Relaxed crystal structures

Ag6Al5 (Cm), relaxed in r2SCAN:
{"group": "Cm", "cell": {"a": 14.84, "b": 2.909, "c": 8.4, "beta": 91.67}, "sites": [["Ag", "2a", 0, 0, 0], ["Ag", "2a", 0.084, 0, 0.4356], ["Ag", "2a", 0.1792, 0, 0.8979], ["Ag", "2a", 0.3659, 0, 0.8008], ["Ag", "2a", 0.7258, 0, 0.6142], ["Ag", "2a", 0.8159, 0, 0.0927], ["Al", "2a", 0.2707, 0, 0.3565], ["Al", "2a", 0.45, 0, 0.2661], ["Al", "2a", 0.5464, 0, 0.7193], ["Al", "2a", 0.6367, 0, 0.1689], ["Al", "2a", 0.908, 0, 0.5394]]}

Cu6Ga5 (Cm), relaxed in r2SCAN:
{"group": "Cm", "cell": {"a": 16.105, "b": 2.683, "c": 6.936, "beta": 93.83}, "sites": [["Cu", "2a", 0, 0, 0], ["Cu", "2a", 0.1242, 0, 0.5073], ["Cu", "2a", 0.2316, 0, 1.0006], ["Cu", "2a", 0.37, 0, 0.8476], ["Cu", "2a", 0.7502, 0, 0.6875], ["Cu", "2a", 0.8542, 0, 0.1514], ["Ga", "2a", 0.2843, 0, 0.4006], ["Ga", "2a", 0.4757, 0, 0.3107], ["Ga", "2a", 0.6072, 0, 0.8126], ["Ga", "2a", 0.6323, 0, 0.1978], ["Ga", "2a", 0.9574, 0, 0.6384]]}

Au6Ga5 (Cm), relaxed in r2SCAN:
{"group": "Cm", "cell": {"a": 18.901, "b": 2.84, "c": 7.483, "beta": 81.94}, "sites": [["Au", "2a", 0, 0, 0], ["Au", "2a", 0.0904, 0, 0.4654], ["Au", "2a", 0.1937, 0, 0.9378], ["Au", "2a", 0.3917, 0, 0.8222], ["Au", "2a", 0.7874, 0, 0.6484], ["Au", "2a", 0.7991, 0, 0.1281], ["Ga", "2a", 0.2322, 0, 0.4094], ["Ga", "2a", 0.4064, 0, 0.2434], ["Ga", "2a", 0.5987, 0, 0.7625], ["Ga", "2a", 0.5975, 0, 0.1647], ["Ga", "2a", 0.9468, 0, 0.5289]]}

Ag6Ga5 (Cm), relaxed in r2SCAN:
{"group": "Cm", "cell": {"a": 15.251, "b": 2.93, "c": 8.463, "beta": 88.12}, "sites": [["Ag", "2a", 0, 0, 0], ["Ag", "2a", 0.104, 0, 0.466], ["Ag", "2a", 0.1864, 0, 0.9179], ["Ag", "2a", 0.3725, 0, 0.8098], ["Ag", "2a", 0.7411, 0, 0.6352], ["Ag", "2a", 0.8172, 0, 0.0943], ["Ga", "2a", 0.2791, 0, 0.3647], ["Ga", "2a", 0.4571, 0, 0.2728], ["Ga", "2a", 0.5575, 0, 0.7358], ["Ga", "2a", 0.6351, 0, 0.1866], ["Ga", "2a", 0.9238, 0, 0.5439]]}

Ga (Fm-3m), no spin, relaxed in r2SCAN:
{"group": "Fm-3m", "cell": {"a": 4.152}, "sites": [["Ga", "4a", 0, 0, 0]]}

Cu6Al5 (Cm), relaxed in r2SCAN:
{"group": "Cm", "cell": {"a": 14.324, "b": 2.79, "c": 7.218, "beta": 95.42}, "sites": [["Cu", "2a", 0, 0, 0], ["Cu", "2a", 0.0971, 0, 0.4637], ["Cu", "2a", 0.2005, 0, 0.9319], ["Cu", "2a", 0.3688, 0, 0.8444], ["Cu", "2a", 0.74, 0, 0.6557], ["Cu", "2a", 0.8231, 0, 0.1178], ["Al", "2a", 0.2757, 0, 0.3851], ["Al", "2a", 0.4577, 0, 0.2784], ["Al", "2a", 0.5744, 0, 0.759], ["Al", "2a", 0.6347, 0, 0.1738], ["Al", "2a", 0.9226, 0, 0.5912]]}
